Relaxed structures: Mg on In2AsP(001)

The contact is strained to fit the semiconductor's face, in one or more orientations, and the learned potential PET-MAD chose the terminations. DFT then relaxed each cell, with the semiconductor's middle held.

A periodic cell with two interfaces (As20In32Mg46P20), relaxed in r2SCAN:
118
Lattice="4.2473 4.2479 0 -8.4947 8.4958 0 3.2518 0.714 40.5863" pbc="T T T"
As -2.124 4.248 0
As 2.124 4.248 0
As -6.371 8.496 0
As -2.124 8.496 0
In 2.124 2.124 1.548
In -2.124 6.372 1.548
In 2.124 6.372 1.548
In -2.124 10.62 1.548
P 0 2.124 3.001
P -4.247 6.372 3.001
P 0 6.372 3.001
P -4.247 10.62 3.001
In 0 4.248 4.454
In 4.247 4.248 4.454
In -4.247 8.496 4.454
In 0 8.496 4.454
As -2.124 4.248 6.001
As 2.124 4.248 6.001
As -6.371 8.496 6.001
As -2.124 8.496 6.001
In -2.147 6.369 7.539
In -2.133 10.621 7.538
In 2.122 2.124 7.556
In 2.144 6.372 7.561
P 0.018 2.095 9.027
P -0.022 6.34 8.961
P -4.271 6.416 8.995
P -4.237 10.611 8.995
In -0.056 8.489 10.336
In 0.071 4.242 10.462
In 4.253 4.202 10.493
In -4.358 8.524 10.497
As -2.17 4.185 11.876
As 2.168 4.204 12.078
As -2.168 8.624 12.099
As -6.412 8.634 12.241
Mg -2.033 6.297 13.276
Mg 2.321 6.408 13.467
Mg 0.042 8.42 13.581
Mg -2.102 10.711 13.742
Mg 1.629 2.315 13.845
Mg 4.08 4.155 14.051
Mg -4.328 8.739 14.054
P 0.094 6.173 14.682
P -4.025 6.237 14.982
Mg -4.586 10.806 16.321
Mg 1.591 4.599 16.428
Mg -1.644 5.681 16.43
Mg -0.472 2.414 16.471
Mg -6.725 8.729 16.505
Mg 0.682 7.706 16.605
Mg -1.589 9.924 16.847
Mg -3.747 7.887 16.986
Mg 1.79 2.297 18.814
Mg 3.934 4.399 18.789
Mg -1.379 7.606 18.899
Mg -3.477 5.436 18.997
Mg -0.42 4.487 19.066
Mg 1.742 6.531 19.177
Mg -5.792 7.743 19.28
Mg -3.696 9.934 19.275
Mg 1.943 4.242 21.335
Mg 4.073 6.373 21.28
Mg -3.442 7.558 21.284
Mg -1.292 9.621 21.365
Mg -0.333 6.512 21.527
Mg 1.817 8.611 21.595
Mg -5.657 9.747 21.75
Mg -3.509 11.869 21.772
Mg -0.117 4.226 23.71
Mg 1.987 6.317 23.657
Mg -2.415 6.431 23.814
Mg -3.303 9.505 23.849
Mg -0.235 8.635 24.042
Mg -1.141 11.631 24.027
Mg 3.042 3.239 24.262
Mg 5.046 5.477 24.289
P 3.356 7.039 25.699
P -1.058 7.043 25.846
Mg -2.945 11.468 26.434
Mg -3.527 7.236 26.57
Mg -5.435 9.751 26.744
Mg 1.173 7.072 26.915
Mg 3.302 4.858 27.076
Mg -0.908 4.869 27.186
Mg -1.108 9.179 27.188
As -3.353 9.296 28.435
As 5.445 4.919 28.503
As 1.214 4.996 28.61
As 1.106 9.232 28.551
In 1.141 2.785 30.089
In -3.141 7.184 30.115
In -3.114 11.37 30.13
In 1.135 7.098 30.215
P 3.252 2.84 31.582
P -1.024 7.1 31.594
P 3.285 7.101 31.6
P -0.998 11.322 31.594
In -0.995 4.971 33.039
In 3.252 4.961 33.031
In -5.244 9.214 33.03
In -0.995 9.213 33.046
As 1.128 4.962 34.585
As 5.376 4.962 34.585
As -3.119 9.21 34.585
As 1.128 9.21 34.585
In 1.128 2.838 36.134
In -3.119 7.086 36.134
In 1.128 7.086 36.134
In -3.119 11.334 36.134
P 3.252 2.838 37.586
P -0.995 7.086 37.586
P 3.252 7.086 37.586
P -0.995 11.334 37.586
In -0.996 4.962 39.039
In 3.252 4.962 39.039
In -5.243 9.21 39.039
In -0.995 9.21 39.039

A periodic cell with two interfaces (As15In24Mg37P14), relaxed in r2SCAN:
90
Lattice="4.2473 4.2479 0 -8.4947 4.2479 0 0.5803 -1.6953 41.0889" pbc="T T T"
As -6.371 4.248 0
As -2.124 4.248 0
As 2.124 4.248 0
In -2.124 2.124 1.548
In 2.124 2.124 1.548
In -2.124 6.372 1.548
P -4.247 2.124 3.001
P 0 2.124 3.001
P -4.247 6.372 3.001
In 0 0 4.454
In -4.247 4.248 4.454
In 0 4.248 4.454
As -6.371 4.248 6.001
As -2.124 4.248 6.001
As 2.124 4.248 6.001
In 2.12 2.122 7.542
In -2.093 6.38 7.542
In -2.17 2.122 7.554
P -4.23 6.258 8.921
P -0.026 2.023 8.995
P -4.253 2.297 9.065
In -0.132 4.297 10.139
In 0.015 -0.251 10.4
Mg -4.356 4.426 10.609
As 2.06 4.003 11.932
P -2 4.174 11.935
Mg 0.023 2.151 12.143
Mg -3.312 2.066 12.222
As -6.534 4.354 12.196
Mg -2.465 6.303 13.387
Mg -1.38 0.565 14.399
Mg 1.909 1.73 14.425
Mg -1.379 3.627 14.538
In -4.118 2.163 14.878
As -3.976 5.042 15.311
Mg 3.946 3.042 16.746
Mg 1.123 4.345 16.847
Mg -1.806 5.78 16.903
Mg -0.399 1.771 17.149
Mg -6.032 4.574 17.234
Mg -3.241 3.169 17.415
Mg 1.929 2.551 19.351
Mg -0.913 3.966 19.355
Mg -3.778 5.424 19.41
Mg 0.335 -0.044 19.699
Mg -2.467 1.32 19.745
Mg -5.335 2.8 19.769
Mg -0.159 2.138 21.776
Mg -2.997 3.54 21.794
Mg -5.768 5.011 21.941
Mg 2.497 3.768 22.247
Mg -0.298 5.199 22.181
Mg -3.152 6.679 22.176
Mg 0.667 0.351 24.367
Mg -2.279 1.65 24.408
Mg -5.04 3.161 24.382
Mg -2.404 4.825 24.417
Mg 0.258 3.279 24.672
Mg 3.227 2.178 25.071
As -3.961 4.573 26.481
P 0.853 4.835 26.53
Mg -0.925 0.765 27.182
Mg -6.47 4.326 27.311
Mg -1.5 4.674 27.464
Mg -3.669 2.538 28.13
Mg 1.213 2.921 28.295
Mg -4.345 6.503 28.444
As -6.059 2.428 29.203
As -1.276 2.659 29.172
In -1.47 0.172 30.414
In -5.86 4.911 30.447
In -1.542 4.659 30.927
P 0.575 0.436 32.023
P -3.78 4.658 32.108
P 0.702 4.69 32.093
In 0.576 2.539 33.518
In -3.661 6.823 33.517
In -3.668 2.546 33.556
As -5.791 2.553 35.088
As -1.543 2.553 35.088
As 2.704 2.553 35.088
In -1.543 0.429 36.636
In -5.791 4.677 36.636
In -1.543 4.677 36.636
P 0.58 0.429 38.089
P -3.667 4.677 38.089
P 0.58 4.677 38.089
In -3.667 2.553 39.542
In 0.58 2.553 39.542
In -3.667 6.8 39.542

A periodic cell with two interfaces (As33In48Mg68P25), relaxed in r2SCAN:
174
Lattice="8.4947 4.2479 0 -8.4947 8.4958 0 4.9524 -0.8933 40.6383" pbc="T T T"
As -2.124 4.248 0
As 2.124 4.248 0
As 6.371 4.248 0
As -6.371 8.496 0
As -2.124 8.496 0
As 2.124 8.496 0
In 2.124 2.124 1.548
In -2.124 6.372 1.548
In 2.124 6.372 1.548
In 6.371 6.372 1.548
In -2.124 10.62 1.548
In 2.124 10.62 1.548
P 0 2.124 3.001
P 4.247 2.124 3.001
P -4.247 6.372 3.001
P 0 6.372 3.001
P 4.247 6.372 3.001
P 0 10.62 3.001
In 0 4.248 4.454
In 4.247 4.248 4.454
In 8.495 4.248 4.454
In -4.247 8.496 4.454
In 0 8.496 4.454
In 4.247 8.496 4.454
As -2.124 4.248 6.001
As 2.124 4.248 6.001
As 6.371 4.248 6.001
As -6.371 8.496 6.001
As -2.124 8.496 6.001
As 2.124 8.496 6.001
In 2.123 6.369 7.542
In 2.123 10.622 7.541
In 2.122 2.123 7.566
In -2.125 6.372 7.557
In 6.392 6.375 7.555
In -2.149 10.615 7.555
P 0.004 2.101 9.037
P 4.238 2.139 9.034
P 0.012 6.348 8.997
P -4.261 6.393 8.998
P 4.251 6.413 8.975
P -0.004 10.575 8.973
In 8.517 4.176 10.438
In 4.226 4.311 10.433
In -0.035 4.245 10.496
In -4.213 8.495 10.499
In 0.025 8.466 10.451
In 4.219 8.524 10.451
As 2.128 4.399 12.042
As -6.378 8.327 12.046
As 6.371 4.224 12.061
As -2.188 4.348 12.066
As -2.057 8.4 12.061
As 2.12 8.491 12.24
Mg 2.159 2.114 13.187
Mg 6.092 2.051 13.42
Mg 6.63 6.416 13.366
Mg 1.442 6.293 13.744
Mg -2.138 6.381 13.7
Mg 2.804 10.688 13.763
Mg 4.207 8.014 13.869
Mg 0.041 8.971 13.894
Mg 8.631 3.79 13.977
Mg 4.117 4.655 13.956
P 4.081 2.197 14.815
As 0.167 2.103 14.873
Mg -0.819 4.05 16.336
Mg -3.634 5.65 16.315
Mg -0.647 7.109 16.32
Mg -3.523 8.754 16.253
Mg 4.875 6.639 16.424
Mg 2.136 8.471 16.381
Mg -0.681 10.312 16.434
Mg 2.175 2.08 16.543
Mg 2.089 5.331 16.606
Mg 2.104 11.6 16.611
Mg 4.968 3.547 16.727
Mg 7.658 4.888 16.745
Mg -2.533 7.272 18.925
Mg 5.936 8.279 18.924
Mg 3.155 0.549 19.007
Mg 0.208 5.51 19.024
Mg 3.107 6.905 19.038
Mg 0.317 8.684 18.962
Mg 3.168 10.069 19.016
Mg 5.986 1.92 19.051
Mg 0.225 2.319 19.121
Mg 8.777 3.377 19.087
Mg 3.014 3.717 19.076
Mg 5.876 5.152 19.131
Mg -3.424 5.598 21.457
Mg 2.122 8.477 21.481
Mg -0.622 10.149 21.536
Mg 2.119 11.694 21.49
Mg 2.029 2.062 21.642
Mg 4.8 3.524 21.552
Mg 2.076 5.301 21.568
Mg 4.939 6.736 21.573
Mg -0.679 7.035 21.64
Mg -3.536 8.736 21.557
Mg -0.699 3.84 21.652
Mg 7.688 4.841 21.723
Mg 6.055 2.16 23.838
Mg 3.13 10.131 23.764
Mg 3.069 6.989 23.986
Mg 2.971 0.518 24.146
Mg 8.868 3.175 24.14
Mg 2.973 3.647 24.129
Mg 0.453 8.595 24.139
Mg 5.593 5.131 24.189
Mg 6.082 8.113 24.184
Mg 0.412 5.375 24.307
Mg 8.691 6.305 24.323
Mg -2.38 7.373 24.306
As 4.799 9.786 25.725
As 4.974 0.924 25.787
Mg 3.202 5.508 26.617
Mg -0.987 9.742 26.677
Mg 2.252 9.745 26.696
Mg 6.842 5.658 26.792
Mg 0.719 3.545 26.92
Mg 0.539 7.046 26.903
Mg 9.41 4.112 26.967
Mg 4.956 3.151 27.087
Mg -3.516 7.493 27.483
Mg 4.99 7.978 27.508
As 7.208 3.41 28.426
As 2.803 3.405 28.497
As 2.664 7.574 28.495
As 11.215 3.278 28.628
As 7.233 7.618 28.643
As -1.278 7.651 28.655
In 2.826 1.255 30.1
In 7.116 1.293 30.181
In 2.814 5.442 30.166
In -1.392 5.526 30.217
In 7.092 5.483 30.203
In 2.753 9.694 30.23
P 4.949 1.256 31.588
P 4.948 5.483 31.621
P 9.226 5.474 31.627
P 4.934 9.724 31.621
P 0.724 5.475 31.666
P 0.679 9.732 31.705
In 0.706 3.342 33.091
In 4.949 3.356 33.078
In 9.208 3.378 33.104
In -3.545 7.621 33.063
In 0.701 7.59 33.109
In 4.955 7.607 33.083
As 2.829 3.355 34.637
As 7.076 3.355 34.637
As 11.323 3.355 34.637
As -1.419 7.603 34.637
As 2.829 7.603 34.637
As 7.076 7.603 34.637
In 2.829 1.231 36.186
In 7.076 1.231 36.186
In -1.419 5.479 36.186
In 2.829 5.479 36.186
In 7.076 5.479 36.186
In 2.829 9.727 36.186
P 4.952 1.231 37.638
P 0.705 5.479 37.638
P 4.952 5.479 37.638
P 9.2 5.479 37.638
P 0.705 9.727 37.638
P 4.952 9.727 37.638
In 0.705 3.355 39.091
In 4.952 3.355 39.091
In 9.2 3.355 39.091
In -3.542 7.603 39.091
In 0.705 7.603 39.091
In 4.952 7.603 39.091

A periodic cell with two interfaces (As27In40Mg58P21), relaxed in r2SCAN:
146
Lattice="4.2473 4.2479 0 -12.742 8.4958 0 2.0994 -1.257 40.5804" pbc="T T T"
As -6.371 4.248 0
As -2.124 4.248 0
As 2.124 4.248 0
As -10.618 8.496 0
As -6.371 8.496 0
In -2.124 2.124 1.548
In 2.124 2.124 1.548
In -6.371 6.372 1.548
In -2.124 6.372 1.548
In -6.371 10.62 1.548
P 0 2.124 3.001
P -8.495 6.372 3.001
P -4.247 6.372 3.001
P 0 6.372 3.001
P -8.495 10.62 3.001
In -4.247 4.248 4.454
In 0 4.248 4.454
In 4.247 4.248 4.454
In -8.495 8.496 4.454
In -4.247 8.496 4.454
As -2.124 4.248 6.001
As 2.124 4.248 6.001
As -10.618 8.496 6.001
As -6.371 8.496 6.001
As -2.124 8.496 6.001
In 2.085 2.135 7.525
In -6.361 6.357 7.532
In -6.392 10.618 7.508
In -2.157 2.123 7.589
In -2.109 6.378 7.585
P 0.017 2.252 8.998
P -8.532 6.344 8.951
P -4.281 6.269 8.984
P -8.508 10.609 8.96
P -0.012 6.388 9.085
In 0.007 0.062 10.26
In -4.288 8.424 10.318
In -8.477 8.462 10.36
In -3.978 4.226 10.674
In -0.254 4.34 10.683
As 2.271 4.661 11.964
As -2.259 8.216 11.982
As -6.406 8.261 12.043
As -10.647 8.525 11.988
Mg -1.726 2.874 12.822
Mg -2.4 5.717 12.801
Mg 2.131 2.37 13.159
Mg -6.472 10.511 13.314
Mg -6.297 6.103 13.579
Mg -8.553 8.407 13.672
Mg -0.04 0.221 13.801
Mg -4.486 3.689 13.825
Mg 0.328 5.027 13.925
Mg -4.107 8.053 13.861
P -8.605 10.651 14.758
As 0.166 2.53 14.93
As -8.675 6.174 15.006
Mg -3.813 5.787 15.919
Mg -2.136 3.063 16.218
Mg -0.902 6.645 16.51
Mg 2.25 1.547 16.563
Mg -6.695 5.149 16.648
Mg -5.361 8.319 16.669
Mg -7.085 11.051 16.748
Mg 0.924 4.262 16.89
Mg -8.343 7.841 17.041
Mg -4.497 4.372 18.802
Mg 3.19 3.48 18.933
Mg -3.101 7.358 18.871
Mg -1.457 4.767 19.005
Mg 1.448 6.103 19.126
Mg 0.288 2.288 19.158
Mg -6.101 6.949 19.194
Mg -10.613 8.339 19.229
Mg -4.651 10.025 19.224
Mg -7.687 9.557 19.373
Mg -6.601 4.976 21.336
Mg -3.66 5.684 21.45
Mg -0.763 6.726 21.376
Mg 0.974 4.234 21.542
Mg 2.753 1.673 21.62
Mg -0.236 0.595 21.675
Mg -1.937 3.101 21.716
Mg -5.201 8.517 21.722
Mg -8.18 7.573 21.765
Mg -6.911 10.97 21.842
Mg -5.641 6.587 23.793
Mg -2.865 7.53 23.788
Mg -1.367 4.957 23.987
Mg 0.551 2.532 24.057
Mg -4.185 3.733 24.063
Mg 3.675 3.019 24.238
Mg -10.375 8.444 24.218
Mg -7.216 9.138 24.344
Mg 1.883 5.471 24.353
Mg -8.586 5.848 24.471
As -6.181 4.944 25.705
Mg -3.627 5.792 26.281
Mg 0.375 0.832 26.544
Mg -0.358 5.544 26.691
Mg -2.062 3.011 26.791
Mg -9.064 9.344 26.76
Mg 2.038 3.483 26.86
Mg -6.453 7.423 26.896
Mg -6.378 10.935 26.881
Mg -2.067 8.003 27.946
As -0.01 3.041 28.416
As 4.215 3.007 28.392
As -4.402 7.221 28.544
As -8.552 7.253 28.458
As -3.998 2.988 28.651
In -0.019 0.895 30.072
In -8.546 9.361 30.095
In -4.339 9.426 30.111
In 0.011 5.076 30.168
In -4.214 5.177 30.203
P 2.087 0.877 31.562
P -6.418 5.112 31.556
P -2.109 5.121 31.63
P 2.141 5.094 31.589
P -6.433 9.377 31.58
In -2.147 2.97 33.036
In 2.106 2.98 33.034
In -6.399 7.24 33.021
In -10.647 7.256 33.026
In -2.145 7.261 33.042
As -4.272 2.991 34.579
As -0.024 2.991 34.579
As 4.223 2.991 34.579
As -8.519 7.239 34.579
As -4.272 7.239 34.579
In -0.024 0.867 36.128
In -4.272 5.115 36.128
In -0.024 5.115 36.128
In -8.519 9.363 36.128
In -4.272 9.363 36.128
P 2.099 0.867 37.58
P -6.395 5.115 37.58
P -2.148 5.115 37.58
P 2.099 5.115 37.58
P -6.395 9.363 37.58
In -2.148 2.991 39.033
In 2.099 2.991 39.033
In -10.643 7.239 39.033
In -6.395 7.239 39.033
In -2.148 7.239 39.033
